Relaxed surfaces of Ti2BN (Cmcm)

Miller indices refer to the conventional cell with roughly a = 3.1 Å, b = 17.3 Å, c = 3.0 Å. A slab's termination, or an adsorbate's site, needn't be the most stable one. Unless it was free, the lattice is the bulk crystal's, which may come from another functional.

A (010) slab (4 B, 4 N and 8 Ti atoms), relaxed in r2SCAN with the first 7 atoms held:
16
Lattice="3.0095 0 0 0 3.1368 0 0 0 29.7987" pbc="T T F"
B 2.257 0 12.189
B 0.752 0 13.144
Ti 2.257 1.568 13.898
N 2.257 1.568 15.9
Ti 0.752 0 15.954
Ti 2.257 1.568 17.93
N 0.752 0 17.983
N 2.257 0 7.348
Ti 0.752 1.568 7.479
N 0.752 1.568 9.394
Ti 2.257 0 9.478
Ti 0.752 1.568 11.438
Ti 0.752 0 19.992
B 2.257 1.568 20.77
B 0.752 1.568 21.689
Ti 2.257 0 22.426

A (111) slab (10 B, 10 N and 20 Ti atoms), relaxed in r2SCAN:
40
Lattice="4.347 0 0 -1.1318 8.6189 0 0 0 24.2742" pbc="T T F"
B 3.92 0.278 7.394
Ti 1.712 0.912 7.406
N 1.778 2.867 7.713
Ti 3.946 2.892 7.891
N -0.386 4.934 7.933
Ti 1.771 4.828 8.125
Ti -0.46 6.939 8.166
B 1.735 7.727 8.212
B 0.69 8.498 9.472
Ti 4.002 0.598 9.605
Ti 1.83 2.61 9.888
N 4.005 2.598 9.9
N 1.841 4.647 10.143
Ti -0.34 4.652 10.119
Ti 1.837 6.675 10.326
B -0.342 7.385 10.435
B 2.96 8.204 11.659
Ti 1.914 0.325 11.764
N 1.922 2.315 12.016
Ti -0.253 2.37 12.024
Ti 1.925 4.334 12.251
N -0.25 4.389 12.258
Ti -0.243 6.378 12.51
B 1.927 7.118 12.616
B 0.882 7.938 13.839
Ti 4.182 0.029 13.949
N -0.169 2.057 14.131
Ti 2.011 2.052 14.156
Ti -0.158 4.094 14.386
N 2.014 4.106 14.374
Ti 2.017 6.105 14.669
B -0.15 6.825 14.803
Ti -0.099 1.876 16.149
B 3.152 7.596 16.062
Ti 1 8.383 16.109
N 2.057 1.77 16.341
Ti 2.073 3.812 16.383
N -0.106 3.837 16.562
Ti -0.04 5.792 16.868
B 2.099 6.426 16.88

A (101) slab (20 B, 20 N and 40 Ti atoms), relaxed in r2SCAN:
80
Lattice="4.347 0 0 0 17.1005 0 0 0 24.4724" pbc="T T F"
Ti 2.817 1.272 7.318
Ti 0.643 7.279 7.318
B 0.609 0.638 7.378
N 2.753 3.243 7.381
N 0.579 5.307 7.381
B 2.783 7.912 7.378
Ti 0.594 3.286 7.566
Ti 2.768 5.264 7.566
B 3.834 8.976 8.333
B 1.66 16.675 8.333
Ti 1.682 9.758 8.382
N 1.605 11.781 8.391
N 3.779 13.87 8.391
Ti 3.856 15.893 8.382
Ti 3.786 11.864 8.583
Ti 1.612 13.786 8.583
B 2.706 0.496 9.49
Ti 0.527 1.226 9.536
Ti 2.7 7.324 9.536
B 0.533 8.054 9.49
N 0.525 3.244 9.595
Ti 2.699 3.251 9.575
Ti 0.525 5.299 9.575
N 2.698 5.306 9.595
B 1.563 9.035 10.582
Ti 3.731 9.757 10.558
Ti 1.559 11.796 10.59
N 3.727 11.794 10.612
N 1.553 13.857 10.612
Ti 3.733 13.855 10.59
Ti 1.558 15.894 10.558
B 3.736 16.615 10.582
B 0.435 0.479 11.697
Ti 2.612 1.228 11.709
N 2.609 3.232 11.73
Ti 0.435 3.287 11.73
N 0.435 5.319 11.73
Ti 2.609 5.263 11.73
Ti 0.438 7.323 11.709
B 2.609 8.071 11.697
N 1.468 11.782 12.742
Ti 3.642 11.837 12.743
Ti 1.468 13.814 12.743
N 3.642 13.869 12.742
B 3.642 9.029 12.776
Ti 1.465 9.778 12.764
Ti 3.639 15.873 12.764
B 1.468 16.621 12.776
B 2.514 0.485 13.891
Ti 0.346 1.207 13.914
N 0.35 3.243 13.86
Ti 2.518 3.246 13.882
Ti 0.344 5.305 13.882
N 2.524 5.307 13.86
Ti 2.519 7.344 13.914
B 0.341 8.065 13.891
Ti 3.55 9.777 14.936
Ti 1.378 11.801 14.897
N 3.552 11.794 14.877
Ti 3.552 13.849 14.897
N 1.379 13.856 14.877
Ti 1.377 15.874 14.936
B 1.371 9.047 14.982
B 3.544 16.604 14.982
Ti 0.291 3.314 15.889
Ti 2.465 5.236 15.889
B 0.243 0.425 16.139
Ti 2.395 1.207 16.091
N 2.472 3.231 16.082
N 0.298 5.319 16.082
Ti 0.221 7.343 16.091
B 2.417 8.125 16.139
Ti 3.483 11.836 16.906
Ti 1.309 13.815 16.906
B 3.468 9.188 17.094
N 1.325 11.794 17.092
N 3.498 13.857 17.092
B 1.294 16.463 17.094
Ti 1.26 9.822 17.155
Ti 3.434 15.829 17.155
